Relaxed structures from a DFT study of HCl adsorbed on hydroxylated monoclinic HfO2(-111), with 2.3 terminal OH and 2.3 bridging OH per nm²

They can include metastable forms and reference structures, such as a clean host or a free molecule. Learned potentials proposed many of the starting structures, and made any amorphous part.

A slab (ClH13Hf36O78), relaxed in r2SCAN+rVV10 with the first 45 atoms held:
128
Lattice="11.8704 0 0 -4.9449 11.0328 0 0 0 28" pbc="T T F"
H 5.751 0.775 5.004
H 0.148 4.439 5
H 6.411 8.122 5.001
O 6.536 0.742 5.556
O 0.933 4.409 5.553
O 7.196 8.091 5.554
H 7.313 2.317 5.789
H 1.708 5.995 5.787
H -3.897 9.674 5.787
O 7.827 3.063 6.194
O 2.221 6.74 6.193
O -3.384 10.418 6.194
O 10.59 0.437 6.717
O 4.985 4.115 6.717
O -0.62 7.793 6.717
O 4.18 0.523 6.891
O -1.425 4.201 6.891
O 4.84 7.878 6.891
O 1.743 1.992 7.309
Hf 9.5 2.307 7.263
O 8.008 5.67 7.308
Hf 3.895 5.984 7.263
O 2.403 9.348 7.307
Hf -1.71 9.662 7.263
Hf 6.26 0.164 7.485
O 8.253 0.694 7.528
Hf 3.756 2.563 7.468
Hf 0.655 3.841 7.484
O 2.648 4.372 7.528
Hf -1.849 6.241 7.467
Hf 6.92 7.519 7.484
O -2.957 8.05 7.527
Hf 4.416 9.918 7.467
Hf 0.508 0.409 7.787
Hf 6.774 4.087 7.787
Hf 1.168 7.764 7.787
O 5.817 2.115 8.188
O 0.213 5.793 8.187
O 6.478 9.47 8.187
O -0.555 2.245 8.378
O 5.71 5.923 8.378
O 0.104 9.6 8.378
O 8.502 3.201 8.729
O 2.897 6.879 8.728
O -2.708 10.556 8.728
O 3.7 2.774 9.439
O -1.904 6.445 9.435
O 4.36 10.123 9.434
O 6.61 0.152 9.786
O 1.013 3.826 9.792
O 7.274 7.504 9.785
O 0.206 0.298 9.939
O 6.469 3.977 9.94
O 0.864 7.653 9.939
Hf 5.484 1.983 10.307
Hf -0.112 5.653 10.297
Hf 6.152 9.332 10.296
Hf -0.263 2.277 10.547
Hf 5.997 5.955 10.543
Hf 0.392 9.636 10.545
O 4.221 0.413 10.615
O -1.378 4.09 10.614
O 4.881 7.771 10.612
O 9.628 1.68 10.676
Hf 8.514 3.491 10.748
O 4.023 5.362 10.691
Hf 2.902 7.177 10.749
O -1.585 9.035 10.677
Hf -2.7 10.848 10.755
Hf 8.359 0.119 10.982
Hf 2.763 3.791 11.003
Hf -2.849 7.475 10.985
O 8.043 5.468 11.348
O 2.423 9.157 11.348
O 1.77 1.79 11.359
O 7.238 1.951 11.503
O 1.633 5.627 11.511
O -3.976 9.302 11.508
O 5.211 10.358 11.85
O 4.543 2.992 11.871
O -1.056 6.682 11.851
O -0.278 2.535 12.579
O 6.018 6.253 12.566
O 0.376 9.899 12.578
O 8.817 3.529 12.915
O 3.183 7.231 12.909
O -2.411 10.871 12.923
O 2.417 3.648 13.101
O -3.18 7.333 13.085
O 3.082 11.018 13.077
Hf 1.47 1.675 13.516
Hf 7.748 5.353 13.486
Hf 2.121 9.049 13.51
O 5.594 1.396 13.766
Hf 7.589 1.927 13.796
O -0.015 5.073 13.754
Hf 1.982 5.611 13.797
Hf -1.114 6.89 13.816
O 6.259 8.744 13.755
Hf -3.622 9.273 13.816
Hf 5.154 10.572 13.812
Hf 4.484 3.209 13.859
O 6.516 3.781 13.94
O 0.243 0.087 14.02
Hf -1.255 3.465 14.041
Hf 4.985 7.163 13.999
O 0.898 7.454 14.006
Hf -0.604 10.825 14.046
O 4.057 5.28 14.32
O 9.668 1.568 14.398
O -1.55 8.922 14.416
O 3.251 1.642 14.582
O -2.353 5.342 14.579
O 3.919 9.03 14.567
O 0.419 2.712 15.103
O 6.612 6.32 15.145
O 1.076 10.071 15.102
H 0.943 3.459 15.498
H 7.138 7.063 15.55
H 1.595 10.821 15.501
O 7.33 1.319 15.718
O 1.743 4.995 15.719
O 7.958 8.618 15.726
H 5.814 4.87 16.174
H 8.12 1.28 16.262
H 2.535 4.922 16.26
H -3.13 8.585 16.282
Cl 5.2 3.85 16.737

A slab (ClH13Hf36O78), relaxed in r2SCAN+rVV10 with the first 45 atoms held:
128
Lattice="11.8704 0 0 -4.9449 11.0328 0 0 0 28" pbc="T T F"
H 5.751 0.775 5.004
H 0.148 4.439 5
H 6.411 8.122 5.001
O 6.536 0.742 5.556
O 0.933 4.409 5.553
O 7.196 8.091 5.554
H 7.313 2.317 5.789
H 1.708 5.995 5.787
H -3.897 9.674 5.787
O 7.827 3.063 6.194
O 2.221 6.74 6.193
O -3.384 10.418 6.194
O 10.59 0.437 6.717
O 4.985 4.115 6.717
O -0.62 7.793 6.717
O 4.18 0.523 6.891
O -1.425 4.201 6.891
O 4.84 7.878 6.891
O 1.743 1.992 7.309
Hf 9.5 2.307 7.263
O 8.008 5.67 7.308
Hf 3.895 5.984 7.263
O 2.403 9.348 7.307
Hf -1.71 9.662 7.263
Hf 6.26 0.164 7.485
O 8.253 0.694 7.528
Hf 3.756 2.563 7.468
Hf 0.655 3.841 7.484
O 2.648 4.372 7.528
Hf -1.849 6.241 7.467
Hf 6.92 7.519 7.484
O -2.957 8.05 7.527
Hf 4.416 9.918 7.467
Hf 0.508 0.409 7.787
Hf 6.774 4.087 7.787
Hf 1.168 7.764 7.787
O 5.817 2.115 8.188
O 0.213 5.793 8.187
O 6.478 9.47 8.187
O -0.555 2.245 8.378
O 5.71 5.923 8.378
O 0.104 9.6 8.378
O 8.502 3.201 8.729
O 2.897 6.879 8.728
O -2.708 10.556 8.728
O 3.7 2.768 9.434
O -1.905 6.452 9.438
O 4.361 10.122 9.435
O 6.614 0.148 9.784
O 1.005 3.83 9.787
O 7.279 7.503 9.792
O 0.204 0.298 9.939
O 6.471 3.976 9.94
O 0.864 7.655 9.94
Hf 5.492 1.977 10.296
Hf -0.121 5.66 10.306
Hf 6.153 9.33 10.297
Hf -0.269 2.281 10.545
Hf 6.002 5.955 10.548
Hf 0.392 9.633 10.542
O 4.221 0.416 10.612
O -1.384 4.09 10.615
O 4.888 7.767 10.614
O 9.625 1.68 10.677
O 4.023 5.357 10.676
Hf 2.91 7.168 10.748
O -1.582 9.04 10.692
Hf -2.703 10.854 10.748
Hf 8.51 3.493 10.756
Hf 8.362 0.12 10.985
Hf 2.754 3.797 10.982
Hf -2.842 7.468 11.003
O 1.763 1.802 11.348
O 2.438 9.146 11.347
O 8.035 5.468 11.36
O 7.234 1.946 11.508
O 1.633 5.629 11.503
O -3.972 9.305 11.51
O 4.55 3.004 11.85
O -1.063 6.669 11.871
O 5.21 10.359 11.851
O -0.284 2.544 12.578
O 5.987 6.212 12.58
O 0.414 9.932 12.565
O 8.799 3.516 12.924
O 3.213 7.207 12.914
O -2.422 10.909 12.909
O 2.421 3.663 13.077
O -3.188 7.325 13.101
O 3.085 11.01 13.085
Hf 1.46 1.694 13.509
Hf 7.735 5.352 13.517
Hf 2.144 9.03 13.485
O 5.598 1.388 13.755
Hf 7.589 1.917 13.818
Hf 4.494 3.217 13.812
O -0.011 5.074 13.766
Hf 1.984 5.605 13.796
O 6.25 8.75 13.754
Hf -3.623 9.288 13.797
Hf 5.152 10.567 13.816
Hf -1.121 6.887 13.86
O 0.911 7.459 13.936
O 0.238 0.099 14.005
Hf -1.264 3.47 14.046
O 6.509 3.764 14.022
Hf 5.011 7.142 14.042
Hf -0.621 10.841 13.998
O -1.548 8.958 14.317
O 9.66 1.567 14.416
O 4.063 5.245 14.397
O 3.259 1.675 14.566
O -2.354 5.32 14.583
O 3.912 9.019 14.58
O 0.416 2.715 15.102
O 6.685 6.389 15.103
O 1.002 9.992 15.146
H 0.934 3.465 15.502
H 7.209 7.136 15.5
H 1.528 10.733 15.556
O 7.297 1.258 15.726
O 1.724 5 15.718
O -3.861 8.677 15.72
H 0.214 8.55 16.161
H 8.079 1.226 16.283
H 2.512 4.961 16.265
H -3.07 8.604 16.262
Cl -0.402 7.53 16.725

A slab (ClH13Hf36O78), relaxed in r2SCAN+rVV10 with the first 45 atoms held:
128
Lattice="11.8704 0 0 -4.9449 11.0328 0 0 0 28" pbc="T T F"
H 5.751 0.775 5.004
H 0.148 4.439 5
H 6.411 8.122 5.001
O 6.536 0.742 5.556
O 0.933 4.409 5.553
O 7.196 8.091 5.554
H 7.313 2.317 5.789
H 1.708 5.995 5.787
H -3.897 9.674 5.787
O 7.827 3.063 6.194
O 2.221 6.74 6.193
O -3.384 10.418 6.194
O 10.59 0.437 6.717
O 4.985 4.115 6.717
O -0.62 7.793 6.717
O 4.18 0.523 6.891
O -1.425 4.201 6.891
O 4.84 7.878 6.891
O 1.743 1.992 7.309
Hf 9.5 2.307 7.263
O 8.008 5.67 7.308
Hf 3.895 5.984 7.263
O 2.403 9.348 7.307
Hf -1.71 9.662 7.263
Hf 6.26 0.164 7.485
O 8.253 0.694 7.528
Hf 3.756 2.563 7.468
Hf 0.655 3.841 7.484
O 2.648 4.372 7.528
Hf -1.849 6.241 7.467
Hf 6.92 7.519 7.484
O -2.957 8.05 7.527
Hf 4.416 9.918 7.467
Hf 0.508 0.409 7.787
Hf 6.774 4.087 7.787
Hf 1.168 7.764 7.787
O 5.817 2.115 8.188
O 0.213 5.793 8.187
O 6.478 9.47 8.187
O -0.555 2.245 8.378
O 5.71 5.923 8.378
O 0.104 9.6 8.378
O 8.502 3.201 8.729
O 2.897 6.879 8.728
O -2.708 10.556 8.728
O 3.71 2.788 9.426
O -1.91 6.462 9.439
O 4.375 10.135 9.443
O 6.625 0.143 9.796
O 1.003 3.846 9.772
O 7.293 7.524 9.814
O 0.199 0.289 9.949
O 6.471 3.978 9.94
O 0.86 7.663 9.948
Hf 5.499 1.975 10.291
Hf -0.121 5.661 10.293
Hf 6.156 9.333 10.299
O 4.217 0.418 10.544
Hf -0.27 2.29 10.534
Hf 6.004 5.966 10.547
O -1.394 4.083 10.58
O 4.885 7.768 10.564
Hf 0.376 9.645 10.591
O 9.634 1.656 10.712
O 4.04 5.37 10.704
O -1.598 9.039 10.704
Hf -2.692 10.877 10.73
Hf 8.51 3.477 10.759
Hf 2.906 7.182 10.751
Hf 8.356 0.103 11.002
Hf 2.758 3.814 10.958
Hf -2.837 7.462 11.031
O 1.76 1.837 11.3
O 8.026 5.452 11.361
O 2.426 9.151 11.359
O 7.227 1.937 11.517
O 1.633 5.641 11.49
O -3.968 9.322 11.582
O 4.546 2.981 11.839
O -1.09 6.619 11.863
O 5.195 10.245 11.903
O -0.269 2.6 12.557
O 6.029 6.342 12.584
O 0.407 9.989 12.606
O -2.349 10.995 12.822
O 8.81 3.497 12.923
O 3.24 7.223 12.906
O 2.443 3.7 13.044
O -3.238 7.306 13.142
O 3.092 11.019 13.102
Hf 1.486 1.744 13.455
Hf 7.761 5.339 13.498
Hf 2.111 9.052 13.483
Hf -3.524 9.395 13.722
O 0.237 0.156 13.814
O 5.566 1.383 13.843
Hf 7.56 1.899 13.832
Hf 4.502 3.232 13.795
O 0.016 5.046 13.782
Hf 2.003 5.619 13.789
Hf -1.108 6.844 13.845
O 0.928 7.443 13.914
Hf 5.176 10.583 13.85
O 6.507 3.766 13.964
O -1.499 8.837 14.034
Hf -1.256 3.456 14.052
Hf 5.023 7.167 14.066
Hf -0.733 10.852 14.149
O 6.411 8.809 14.207
O 9.678 1.549 14.435
O 4.091 5.295 14.399
O 3.929 9.013 14.549
O 3.24 1.776 14.565
O -2.359 5.284 14.595
O 0.431 2.685 15.099
O 6.652 6.25 15.148
O 0.967 9.952 15.194
O -2.574 10.396 15.425
H 0.955 3.437 15.488
H 1.49 10.675 15.622
O 1.763 4.971 15.704
H 7.176 6.832 15.706
O 7.323 1.276 15.756
H 1.942 0.101 15.873
H 0.183 8.576 16.126
H 2.563 4.929 16.235
H 8.13 1.247 16.276
Cl -0.462 7.534 16.638

A slab (ClH13Hf36O78), relaxed in r2SCAN+rVV10 with the first 45 atoms held:
128
Lattice="11.8704 0 0 -4.9449 11.0328 0 0 0 28" pbc="T T F"
H 5.751 0.775 5.004
H 0.148 4.439 5
H 6.411 8.122 5.001
O 6.536 0.742 5.556
O 0.933 4.409 5.553
O 7.196 8.091 5.554
H 7.313 2.317 5.789
H 1.708 5.995 5.787
H -3.897 9.674 5.787
O 7.827 3.063 6.194
O 2.221 6.74 6.193
O -3.384 10.418 6.194
O 10.59 0.437 6.717
O 4.985 4.115 6.717
O -0.62 7.793 6.717
O 4.18 0.523 6.891
O -1.425 4.201 6.891
O 4.84 7.878 6.891
O 1.743 1.992 7.309
Hf 9.5 2.307 7.263
O 8.008 5.67 7.308
Hf 3.895 5.984 7.263
O 2.403 9.348 7.307
Hf -1.71 9.662 7.263
Hf 6.26 0.164 7.485
O 8.253 0.694 7.528
Hf 3.756 2.563 7.468
Hf 0.655 3.841 7.484
O 2.648 4.372 7.528
Hf -1.849 6.241 7.467
Hf 6.92 7.519 7.484
O -2.957 8.05 7.527
Hf 4.416 9.918 7.467
Hf 0.508 0.409 7.787
Hf 6.774 4.087 7.787
Hf 1.168 7.764 7.787
O 5.817 2.115 8.188
O 0.213 5.793 8.187
O 6.478 9.47 8.187
O -0.555 2.245 8.378
O 5.71 5.923 8.378
O 0.104 9.6 8.378
O 8.502 3.201 8.729
O 2.897 6.879 8.728
O -2.708 10.556 8.728
O 3.698 2.771 9.433
O -1.905 6.455 9.445
O 4.365 10.123 9.433
O 6.613 0.149 9.775
O 1.004 3.842 9.8
O 7.286 7.502 9.804
O 0.206 0.296 9.942
O 6.466 3.978 9.938
O 0.867 7.653 9.946
Hf 5.492 1.973 10.292
Hf -0.144 5.674 10.327
Hf 6.165 9.331 10.298
Hf -0.27 2.284 10.543
Hf 6.001 5.959 10.545
Hf 0.393 9.635 10.544
O 4.219 0.415 10.596
O -1.391 4.086 10.608
O 4.887 7.772 10.596
O 9.628 1.68 10.679
O 4.011 5.362 10.674
Hf 2.916 7.19 10.737
O -1.576 9.032 10.7
Hf 8.504 3.491 10.754
Hf -2.698 10.845 10.751
Hf 8.362 0.12 10.977
Hf 2.757 3.789 10.973
Hf -2.821 7.456 11.04
O 1.767 1.798 11.342
O 2.433 9.162 11.342
O 8.024 5.467 11.366
O 7.225 1.943 11.494
O 1.634 5.637 11.534
O -3.965 9.299 11.523
O 4.54 3.001 11.848
O 5.209 10.354 11.847
O -1.068 6.628 11.914
O -0.265 2.57 12.577
O 5.954 6.209 12.578
O 0.403 9.952 12.562
O 8.786 3.488 12.902
O 3.228 7.224 12.887
O -2.412 10.916 12.911
O 2.414 3.664 13.086
O -3.192 7.324 13.136
O 3.094 11.029 13.079
Hf 1.472 1.677 13.492
Hf 7.723 5.349 13.506
Hf 2.129 9.062 13.495
O 5.586 1.415 13.749
Hf 1.989 5.648 13.678
Hf 7.582 1.929 13.808
Hf 4.485 3.216 13.811
O 6.248 8.753 13.755
Hf -3.616 9.289 13.808
Hf 5.151 10.573 13.81
O 0.038 5.066 13.893
O 0.919 7.467 13.892
O 0.238 0.099 13.988
Hf -1.279 3.467 14.041
O 6.486 3.78 14.011
Hf -1.129 6.899 13.996
Hf 5.009 7.163 14.042
Hf -0.603 10.836 14.031
O -1.549 8.975 14.336
O 9.668 1.575 14.413
O 3.968 5.265 14.439
O 9.49 5.252 14.523
O 3.25 1.683 14.58
O 3.914 9.024 14.573
O 0.393 2.645 15.123
O 6.665 6.388 15.1
O 1.077 10.073 15.082
H 7.194 7.133 15.499
H 1.591 10.811 15.505
H 0.904 3.278 15.644
O 7.306 1.339 15.732
O -3.867 8.661 15.721
O 1.728 5.39 15.901
H 8.086 1.313 16.292
H 0.919 5.876 16.26
H -3.078 8.541 16.261
H 2.49 5.562 16.466
Cl -0.733 6.863 16.546
